Relaxed structures: Cmcm CrB(021) on R-3c Ga2O3(0001)

6 cells of CrB(021) on 4 of Ga2O3(0001), with [100] along [10-10]; the film is strained by +2.7% and −0.9% in the plane and −0.2% along its normal. The learned potential PET-MAD placed the film on the substrate, for up to three pairs of terminations. DFT then relaxed up to 6 Å on each side of the interface, with the rest of the substrate held and the rest of the film rigid, and the same atoms of each slab alone.

The interface (60 B, 60 Cr, 64 Ga and 96 O atoms), relaxed in r2SCAN+rVV10:
280
Lattice="0 8.6351 0 -9.971 0 0 0 0 43.2" pbc="T T F"
Ga -4.986 2.878 7.209
Ga 0 2.878 7.209
Ga -7.479 7.196 7.209
Ga -2.493 7.196 7.209
O -8.417 0.06 7.344
O -3.431 0.06 7.344
O -5.816 1.317 7.345
O -0.831 1.317 7.345
O -8.205 2.94 7.343
O -3.219 2.94 7.343
O -5.924 4.377 7.344
O -0.939 4.377 7.344
O -8.309 5.634 7.345
O -3.324 5.634 7.345
O -5.712 7.258 7.343
O -0.726 7.258 7.343
Ga -7.479 1.438 8.233
Ga -2.494 1.438 8.233
Ga -4.987 5.756 8.233
Ga -0.001 5.756 8.233
Ga -4.986 0 8.586
Ga -0.001 0 8.586
Ga -7.479 4.318 8.586
Ga -2.493 4.318 8.586
O -6.703 0.106 9.583
O -1.718 0.106 9.583
O -9.019 1.434 9.584
O -4.033 1.434 9.584
O -6.713 2.776 9.583
O -1.727 2.776 9.583
O -9.196 4.424 9.583
O -4.21 4.424 9.583
O -6.526 5.751 9.584
O -1.541 5.751 9.584
O -9.206 7.094 9.583
O -4.22 7.094 9.583
Ga -4.986 2.879 10.44
Ga -0.001 2.879 10.44
Ga -7.479 7.196 10.44
Ga -2.494 7.196 10.44
Ga -7.479 1.44 11.002
Ga -2.493 1.44 11.002
Ga -4.986 5.757 11.002
Ga 0 5.757 11.002
O -5.742 1.568 11.834
O -0.756 1.568 11.834
O -8.458 2.878 11.834
O -3.473 2.878 11.834
O -5.742 4.188 11.834
O -0.756 4.188 11.834
O -8.235 5.886 11.834
O -3.249 5.886 11.834
O -5.966 7.196 11.834
O -0.98 7.196 11.834
O -8.235 8.506 11.834
O -3.249 8.506 11.834
Ga -4.986 0 12.658
Ga 0 0 12.658
Ga -7.478 4.318 12.658
Ga -2.493 4.318 12.658
Ga -4.986 2.878 13.246
Ga 0 2.878 13.246
Ga -7.478 7.196 13.246
Ga -2.493 7.196 13.246
O -6.498 0 14.07
O -1.513 0 14.07
O -9.215 1.31 14.07
O -4.229 1.31 14.07
O -6.722 3.008 14.07
O -1.736 3.008 14.07
O -8.991 4.318 14.07
O -4.005 4.318 14.07
O -6.722 5.628 14.07
O -1.736 5.628 14.07
O -9.215 7.325 14.07
O -4.229 7.325 14.07
Ga -7.478 1.439 14.895
Ga -2.493 1.439 14.895
Ga -4.986 5.757 14.895
Ga 0 5.757 14.895
Ga -4.986 0 15.483
Ga 0 0 15.483
Ga -7.478 4.318 15.483
Ga -2.493 4.318 15.483
O -8.235 0.129 16.307
O -3.249 0.129 16.307
O -5.966 1.439 16.307
O -0.98 1.439 16.307
O -8.235 2.749 16.307
O -3.249 2.749 16.307
O -5.742 4.447 16.307
O -0.756 4.447 16.307
O -8.458 5.757 16.307
O -3.473 5.757 16.307
O -5.742 7.067 16.307
O -0.756 7.067 16.307
Ga -4.986 2.878 17.131
Ga 0 2.878 17.131
Ga -7.478 7.196 17.131
Ga -2.493 7.196 17.131
Ga -7.478 1.439 17.72
Ga -2.493 1.439 17.72
Ga -4.986 5.757 17.72
Ga 0 5.757 17.72
O -9.215 1.563 18.515
O -1.51 2.893 18.526
O -1.754 5.868 18.515
O -8.962 7.185 18.49
O -4.016 7.18 18.54
O -1.74 8.499 18.502
O -4.24 1.594 18.552
O -6.49 2.894 18.578
O -9.229 4.2 18.55
O -4.252 4.205 18.585
O -6.698 5.883 18.556
O -6.678 8.512 18.555
Ga -2.503 4.318 19.34
Ga -9.969 8.605 19.282
Ga -4.946 0.006 19.353
Ga -7.495 4.328 19.371
Ga -7.415 7.201 19.941
Ga -2.491 7.202 19.948
Ga -4.994 2.909 20.035
Ga -0.027 2.886 19.956
O -0.806 1.32 20.704
O -8.231 3.04 20.703
O -3.208 2.999 20.745
O -8.14 5.654 20.748
O -0.739 7.241 20.654
O -8.455 8.618 20.652
O -3.533 8.634 20.679
O -0.975 4.353 20.812
O -3.202 5.675 20.85
O -5.855 1.355 20.878
O -5.791 7.322 20.945
O -5.932 4.371 20.954
Ga -7.625 1.46 21.439
Ga -9.837 5.721 21.59
Ga -2.554 1.365 21.653
Ga -4.857 5.804 21.821
Ga -0.082 0.021 22.03
Ga -2.458 4.294 22.127
Ga -5.079 0.046 22.245
Ga -7.346 4.495 22.268
O -1.779 8.627 22.74
O -8.912 1.339 22.798
O -4.047 1.459 22.837
O -9.101 4.433 22.832
O -9.363 7.107 22.788
O -4.162 4.394 22.959
O -1.701 2.738 23.051
O -4.281 7.166 23.058
O -6.585 0.155 23.493
O -6.685 5.927 23.465
O -6.949 3.09 23.556
O -1.727 5.413 23.569
Ga -2.573 7.266 23.697
Ga -9.108 2.864 23.854
Ga -8.016 7.41 23.923
Ga -4.182 2.865 24.006
B -1.549 2.925 24.403
B -6.393 0.372 24.906
B -6.461 3.072 24.88
B -1.57 4.76 24.907
B -6.456 5.899 24.901
B -1.465 7.612 25.36
Cr -0.116 3.254 25.949
Cr -5.022 4.621 25.909
Cr -4.989 7.499 25.904
Cr -0.015 0.289 26.004
Cr -5.048 1.764 25.978
Cr -0.041 6.133 25.963
Cr -2.803 3.244 26.114
Cr -7.821 4.631 26.134
Cr -2.812 0.305 26.212
Cr -7.82 1.763 26.16
Cr -2.794 6.138 26.189
Cr -7.774 7.516 26.218
B -6.392 0.31 26.742
B -6.415 3.21 26.743
B -6.386 6.066 26.735
B -1.435 1.757 26.771
B -1.428 4.696 26.783
B -1.423 7.53 26.995
B -4.725 0.306 27.409
B -9.733 1.777 27.399
B -4.715 3.212 27.405
B -9.717 4.666 27.412
B -4.72 6.069 27.387
B -9.666 7.523 27.457
Cr -8.276 3.206 28.129
Cr -8.265 6.061 28.15
Cr -8.258 0.347 28.169
Cr -3.281 1.755 28.165
Cr -3.287 4.654 28.159
Cr -3.319 7.522 28.164
Cr -1.031 0.346 28.436
Cr -6.048 1.765 28.369
Cr -1.071 3.216 28.391
Cr -6.049 4.637 28.366
Cr -1.042 6.083 28.426
Cr -6.044 7.508 28.366
B -4.654 0.327 29.171
B -9.623 1.78 29.167
B -4.648 3.206 29.163
B -9.622 4.639 29.172
B -4.651 6.074 29.162
B -9.606 7.523 29.199
B -2.925 0.327 29.721
B -7.902 1.777 29.717
B -2.923 3.208 29.718
B -7.899 4.638 29.717
B -2.927 6.08 29.722
B -7.888 7.522 29.718
Cr -6.494 0.333 30.498
Cr -1.509 1.772 30.498
Cr -6.494 3.211 30.498
Cr -1.509 4.651 30.498
Cr -6.494 6.09 30.498
Cr -1.509 7.529 30.498
Cr -9.236 0.323 30.709
Cr -4.25 1.762 30.709
Cr -9.236 3.201 30.709
Cr -4.25 4.641 30.709
Cr -9.236 6.08 30.709
Cr -4.25 7.519 30.709
B -2.85 0.328 31.487
B -7.836 1.767 31.487
B -2.85 3.206 31.487
B -7.836 4.645 31.487
B -2.85 6.084 31.487
B -7.836 7.524 31.487
B -1.143 0.329 32.032
B -6.129 1.768 32.032
B -1.143 3.208 32.032
B -6.129 4.647 32.032
B -1.143 6.086 32.032
B -6.129 7.525 32.032
Cr -4.727 0.329 32.78
Cr -9.712 1.768 32.78
Cr -4.727 3.208 32.78
Cr -9.712 4.647 32.78
Cr -4.727 6.086 32.78
Cr -9.712 7.525 32.78
Cr -7.462 0.328 33.032
Cr -2.476 1.767 33.032
Cr -7.462 3.206 33.032
Cr -2.476 4.645 33.032
Cr -7.462 6.084 33.032
Cr -2.476 7.524 33.032
B -1.063 0.327 33.801
B -6.048 1.766 33.801
B -1.063 3.205 33.801
B -6.048 4.644 33.801
B -1.063 6.084 33.801
B -6.048 7.523 33.801
B -9.308 0.328 34.294
B -4.323 1.767 34.294
B -9.308 3.207 34.294
B -4.323 4.646 34.294
B -9.308 6.085 34.294
B -4.323 7.524 34.294
Cr -2.957 0.328 35.107
Cr -7.943 1.768 35.107
Cr -2.957 3.207 35.107
Cr -7.943 4.646 35.107
Cr -2.957 6.085 35.107
Cr -7.943 7.524 35.107
Cr -5.653 0.326 35.291
Cr -0.668 1.765 35.291
Cr -5.653 3.204 35.291
Cr -0.668 4.644 35.291
Cr -5.653 6.083 35.291
Cr -0.668 7.522 35.291
B -9.216 0.327 35.996
B -4.23 1.767 35.996
B -9.216 3.206 35.996
B -4.23 4.645 35.996
B -9.216 6.084 35.996
B -4.23 7.523 35.996

The strained slab of Cmcm CrB(021) alone (60 B and 60 Cr atoms), relaxed in r2SCAN+rVV10:
120
Lattice="0 8.6351 0 -9.971 0 0 0 0 24" pbc="T T F"
B -6.643 0.344 6.602
B -1.657 1.783 6.602
B -6.643 3.222 6.602
B -1.657 4.662 6.602
B -6.643 6.101 6.602
B -1.657 7.54 6.602
Cr -0.238 0.344 7.311
Cr -5.223 1.784 7.311
Cr -0.238 3.223 7.311
Cr -5.223 4.662 7.311
Cr -0.238 6.101 7.311
Cr -5.223 7.54 7.311
Cr -2.912 0.344 7.486
Cr -7.898 1.783 7.486
Cr -2.912 3.222 7.486
Cr -7.898 4.662 7.486
Cr -2.912 6.101 7.486
Cr -7.898 7.54 7.486
B -6.539 0.344 8.303
B -1.554 1.784 8.303
B -6.539 3.223 8.303
B -1.554 4.662 8.303
B -6.539 6.101 8.303
B -1.554 7.54 8.303
B -4.81 0.344 8.795
B -9.795 1.783 8.795
B -4.81 3.223 8.795
B -9.795 4.662 8.795
B -4.81 6.101 8.795
B -9.795 7.54 8.795
Cr -8.395 0.344 9.552
Cr -3.409 1.783 9.552
Cr -8.395 3.222 9.552
Cr -3.409 4.662 9.552
Cr -8.395 6.101 9.552
Cr -3.409 7.54 9.552
Cr -1.143 0.344 9.819
Cr -6.128 1.784 9.819
Cr -1.143 3.223 9.819
Cr -6.128 4.662 9.819
Cr -1.143 6.101 9.819
Cr -6.128 7.54 9.819
B -4.729 0.343 10.564
B -9.715 1.782 10.564
B -4.729 3.222 10.564
B -9.715 4.661 10.564
B -4.729 6.1 10.564
B -9.715 7.539 10.564
B -3.023 0.344 11.113
B -8.008 1.784 11.113
B -3.023 3.223 11.113
B -8.008 4.662 11.113
B -3.023 6.101 11.113
B -8.008 7.54 11.113
Cr -6.601 0.35 11.896
Cr -1.615 1.789 11.896
Cr -6.601 3.228 11.896
Cr -1.615 4.667 11.896
Cr -6.601 6.106 11.896
Cr -1.615 7.546 11.896
Cr -9.342 0.34 12.107
Cr -4.357 1.779 12.107
Cr -9.342 3.218 12.107
Cr -4.357 4.657 12.107
Cr -9.342 6.096 12.107
Cr -4.357 7.536 12.107
B -2.957 0.344 12.884
B -7.942 1.783 12.884
B -2.957 3.223 12.884
B -7.942 4.662 12.884
B -2.957 6.101 12.884
B -7.942 7.54 12.884
B -1.25 0.346 13.429
B -6.235 1.785 13.429
B -1.25 3.224 13.429
B -6.235 4.663 13.429
B -1.25 6.103 13.429
B -6.235 7.542 13.429
Cr -4.833 0.346 14.177
Cr -9.819 1.785 14.177
Cr -4.833 3.224 14.177
Cr -9.819 4.663 14.177
Cr -4.833 6.103 14.177
Cr -9.819 7.542 14.177
Cr -7.568 0.344 14.43
Cr -2.583 1.783 14.43
Cr -7.568 3.223 14.43
Cr -2.583 4.662 14.43
Cr -7.568 6.101 14.43
Cr -2.583 7.54 14.43
B -1.169 0.344 15.199
B -6.155 1.783 15.199
B -1.169 3.222 15.199
B -6.155 4.661 15.199
B -1.169 6.1 15.199
B -6.155 7.54 15.199
B -9.415 0.345 15.691
B -4.429 1.784 15.691
B -9.415 3.223 15.691
B -4.429 4.662 15.691
B -9.415 6.101 15.691
B -4.429 7.541 15.691
Cr -3.064 0.345 16.505
Cr -8.049 1.784 16.505
Cr -3.064 3.223 16.505
Cr -8.049 4.662 16.505
Cr -3.064 6.102 16.505
Cr -8.049 7.541 16.505
Cr -5.76 0.343 16.688
Cr -0.774 1.782 16.688
Cr -5.76 3.221 16.688
Cr -0.774 4.66 16.688
Cr -5.76 6.099 16.688
Cr -0.774 7.538 16.688
B -9.322 0.344 17.393
B -4.337 1.783 17.393
B -9.322 3.222 17.393
B -4.337 4.662 17.393
B -9.322 6.101 17.393
B -4.337 7.54 17.393
